Relaxed surfaces of GaAsS2Cd2 (Pmn21)

Miller indices refer to the conventional cell with roughly a = 4.0 Å, b = 24.6 Å, c = 5.8 Å. A slab's termination, or an adsorbate's site, needn't be the most stable one. Unless it was free, the lattice is the bulk crystal's, which may come from another functional.

A (010) slab (4 As, 8 Cd, 4 Ga and 8 S atoms), relaxed in r2SCAN+rVV10 with the first 12 atoms held:
24
Lattice="4.0626 0 0 0 5.7706 0 0 0 36.9603" pbc="T T F"
S 2.031 3.989 13.513
Cd 0 5.481 13.552
Cd 2.031 2.592 15.609
S 0 1.101 15.658
S 2.031 3.988 17.709
Cd 0 5.475 17.767
S 0 1.157 19.866
Cd 2.031 2.723 19.908
As 2.031 4.385 21.893
Ga 0 5.752 21.892
As 0 1.534 23.793
Ga 2.031 2.953 23.867
S 0 0.959 7.039
Cd 2.031 2.173 7.67
Cd 0 5.479 9.217
S 2.031 3.979 9.362
S 0 1.054 11.4
Cd 2.031 2.553 11.453
Ga 0 0.065 25.762
As 2.031 4.405 25.856
As 0 1.511 27.741
Ga 2.031 2.88 27.81
Cd 0 5.3 29.357
S 2.031 3.934 29.865

A (010) slab (4 As, 8 Cd, 4 Ga and 8 S atoms), relaxed in r2SCAN+rVV10:
24
Lattice="4.0626 0 0 0 5.7706 0 0 0 36.9911" pbc="T T F"
S 2.031 3.931 7.015
Cd 0 5.129 7.69
Cd 2.031 2.649 9.168
S 0 1.16 9.389
S 2.031 4.014 11.34
Cd 0 5.505 11.496
S 0 1.207 13.562
Cd 2.031 2.776 13.555
Ga 0 0.021 15.58
As 2.031 4.422 15.56
As 0 1.571 17.479
Ga 2.031 2.991 17.537
Ga 0 0.105 19.454
As 2.031 4.457 19.512
As 0 1.537 21.431
Ga 2.031 2.906 21.411
S 2.031 4.092 23.429
Cd 0 5.662 23.437
Cd 2.031 2.62 25.495
S 0 1.129 25.651
S 2.031 4.045 27.602
Cd 0 5.535 27.823
Cd 2.031 2.244 29.301
S 0 1.046 29.976

A (100) slab (12 As, 24 Cd, 12 Ga and 24 S atoms), relaxed in r2SCAN+rVV10:
72
Lattice="5.7706 0 0 0 24.6792 0 0 0 24.5364" pbc="T T F"
S 4 13.357 6.898
S 3.967 17.599 6.89
As 4.51 21.861 6.935
S 4.015 9.135 6.966
As 4.503 1.091 7.078
S 4.026 4.91 7.14
Cd 2.889 15.483 7.502
Cd 3.041 19.84 7.536
Cd 2.889 11.261 7.551
Cd 2.902 7.066 7.694
Ga 3.293 23.766 7.709
Ga 3.167 2.924 7.816
Cd 5.383 17.619 8.944
Cd 5.368 13.407 9.004
Cd 5.363 9.241 9.088
Ga 5.649 21.738 9.083
Ga 5.751 0.968 9.223
Cd 5.53 4.983 9.214
S 1.035 11.312 9.219
S 1.018 15.5 9.16
S 1.079 19.715 9.161
S 1.032 7.159 9.316
As 1.435 23.662 9.273
As 1.375 2.969 9.388
S 3.927 13.365 11.145
S 3.925 17.533 11.081
S 3.927 9.188 11.217
Cd 2.48 15.453 11.248
Cd 2.643 19.736 11.215
As 4.311 21.735 11.155
As 4.342 1.04 11.267
S 3.967 4.996 11.29
Cd 2.48 11.28 11.33
Ga 2.888 23.724 11.279
Ga 2.802 2.955 11.389
Cd 2.491 7.096 11.425
Cd 5.376 17.583 13.111
Ga 5.687 21.724 13.148
Cd 5.366 13.399 13.206
S 1.082 19.683 13.246
Ga 0.003 0.956 13.258
Cd 5.528 4.944 13.322
Cd 5.365 9.226 13.288
S 1.042 15.492 13.319
As 1.457 23.64 13.269
As 1.425 2.944 13.382
S 1.041 11.314 13.391
S 1.04 7.147 13.456
As 4.261 21.71 15.148
S 3.918 17.52 15.221
As 4.32 1.017 15.263
S 3.92 13.367 15.318
Cd 2.645 19.696 15.322
Ga 2.865 23.711 15.313
S 3.964 4.965 15.376
S 3.903 9.18 15.377
Cd 2.477 15.438 15.449
Ga 2.764 2.941 15.454
Cd 2.482 11.273 15.533
Cd 2.498 7.06 15.592
Ga 0.281 21.755 16.72
Ga 0.408 0.913 16.827
Cd 0.017 17.613 16.842
Cd 0.156 4.839 17
Cd 0.004 9.196 17.034
Cd 0.004 13.418 16.985
S 1.141 19.769 17.396
As 1.617 23.588 17.459
As 1.625 2.818 17.602
S 1.081 7.08 17.647
S 1.114 11.322 17.638
S 1.129 15.544 17.571

A (162) slab (24 As, 48 Cd, 24 Ga and 48 S atoms), relaxed in r2SCAN+rVV10 with the first 48 atoms held:
144
Lattice="9.9658 0 0 -0.0584 28.4302 0 0 0 25.0055" pbc="T T F"
Cd 6.501 10.168 11.34
S 3.939 10.253 11.274
S 0.58 12.732 11.285
Cd 3.097 12.664 11.287
S 7.218 15.097 11.282
Cd 9.738 15.12 11.34
S 3.893 17.542 11.328
Cd 6.413 17.488 11.343
S 0.566 19.921 11.333
Cd 3.086 19.936 11.387
Cd 9.723 22.307 11.385
S 7.204 22.368 11.375
S 3.878 24.732 11.374
Cd 6.395 24.765 11.434
As 7.463 7.772 11.531
Ga 9.911 7.803 11.478
S 0.583 27.167 11.462
Ga 9.926 0.971 11.636
As 4.171 3.16 11.636
As 0.845 5.525 11.633
Ga 3.322 5.47 11.579
Cd 3.145 27.153 11.57
As 7.478 0.941 11.689
Ga 6.649 3.235 11.656
S 0.626 9.086 13.316
Cd 9.751 11.496 13.329
S 7.234 11.564 13.327
S 3.906 13.93 13.324
Cd 3.189 9 13.382
Cd 6.425 13.952 13.382
Cd 3.101 16.32 13.385
S 0.581 16.374 13.37
S 7.22 18.753 13.375
Cd 9.74 18.768 13.429
Cd 6.411 21.139 13.427
S 3.891 21.2 13.417
S 0.566 23.564 13.416
Ga 6.599 6.635 13.52
Cd 3.083 23.597 13.476
S 7.236 25.999 13.504
Ga 0.01 4.302 13.621
As 4.151 6.604 13.573
Cd 9.799 25.985 13.612
As 0.859 1.992 13.678
Ga 3.337 2.067 13.698
As 7.498 4.357 13.675
As 4.107 28.204 13.731
Ga 6.555 28.233 13.678
S 7.273 14.997 7.045
S 3.918 17.436 7.044
S 0.665 12.553 7.065
S 0.58 19.886 7.055
S 7.191 22.25 7.066
S 3.833 24.72 7.091
S 0.452 27.055 7.089
As 4.043 9.809 7.208
S 7.173 1.113 7.276
As 3.967 3.126 7.408
As 0.713 5.333 7.387
As 7.402 7.65 7.377
Cd 3.047 12.134 7.68
Cd 9.647 14.705 7.656
Cd 6.287 17.156 7.652
Cd 2.946 19.593 7.665
Cd 9.564 22.042 7.684
Cd 6.198 24.402 7.668
Cd 2.816 26.868 7.715
Cd 9.606 0.818 7.83
Ga 6.319 9.743 7.925
Ga 6.279 3.025 8.042
Ga 9.729 7.456 8.031
Ga 3.029 5.256 8.082
Cd 6.449 13.866 9.129
S 7.268 11.409 9.201
Cd 9.854 11.404 9.158
Cd 3.156 16.32 9.169
Cd 9.781 18.741 9.159
Cd 6.453 21.165 9.215
Cd 3.113 23.57 9.209
S 3.936 13.907 9.25
S 0.625 16.342 9.281
S 7.253 18.755 9.303
S 3.923 21.168 9.326
S 7.216 25.934 9.341
Cd 9.744 26.003 9.274
Ga 3.278 8.988 9.37
S 0.586 23.594 9.358
S 3.907 28.338 9.432
Ga 6.651 6.658 9.507
As 0.829 8.994 9.524
Cd 6.478 28.354 9.477
Ga 3.275 2.145 9.569
Ga 0.027 4.42 9.581
As 7.497 4.355 9.631
As 4.174 6.705 9.633
As 0.83 2.125 9.679
S 7.281 7.931 15.355
S 3.917 10.403 15.382
Cd 6.447 10.356 15.445
S 0.586 12.777 15.373
S 7.216 15.197 15.438
S 3.88 17.616 15.431
Cd 9.836 7.888 15.521
Cd 3.118 12.808 15.497
Cd 9.752 15.189 15.503
Cd 6.415 17.61 15.533
S 0.544 20.036 15.495
S 7.167 22.43 15.478
Cd 9.686 22.438 15.541
S 3.973 24.866 15.535
As 0.874 5.488 15.58
Ga 3.319 5.49 15.605
Cd 3.081 20.029 15.55
As 7.564 0.88 15.655
As 4.255 3.231 15.672
As 0.851 27.084 15.717
Ga 0.071 0.944 15.787
Ga 6.744 3.205 15.751
Cd 6.553 24.901 15.769
Ga 3.309 27.114 15.776
Cd 2.922 8.787 16.991
Cd 9.558 11.229 17.037
Cd 6.49 6.286 17.123
Cd 6.209 13.593 17.057
Cd 2.88 16.046 17.077
Cd 9.488 18.434 17.108
Cd 6.152 20.871 17.127
Cd 2.848 23.331 17.141
Ga 3.146 1.731 17.211
Ga 9.818 4.005 17.18
Ga 9.565 25.723 17.219
Ga 6.41 27.903 17.282
S 3.998 6.618 17.493
S 0.576 9.077 17.647
S 7.177 11.414 17.615
S 3.842 13.873 17.661
S 0.503 16.265 17.67
S 7.116 18.695 17.7
S 3.772 21.141 17.714
S 0.449 23.66 17.669
As 0.84 1.927 17.912
As 7.522 4.081 17.898
As 4.07 28.043 17.914
As 7.357 25.851 18.091
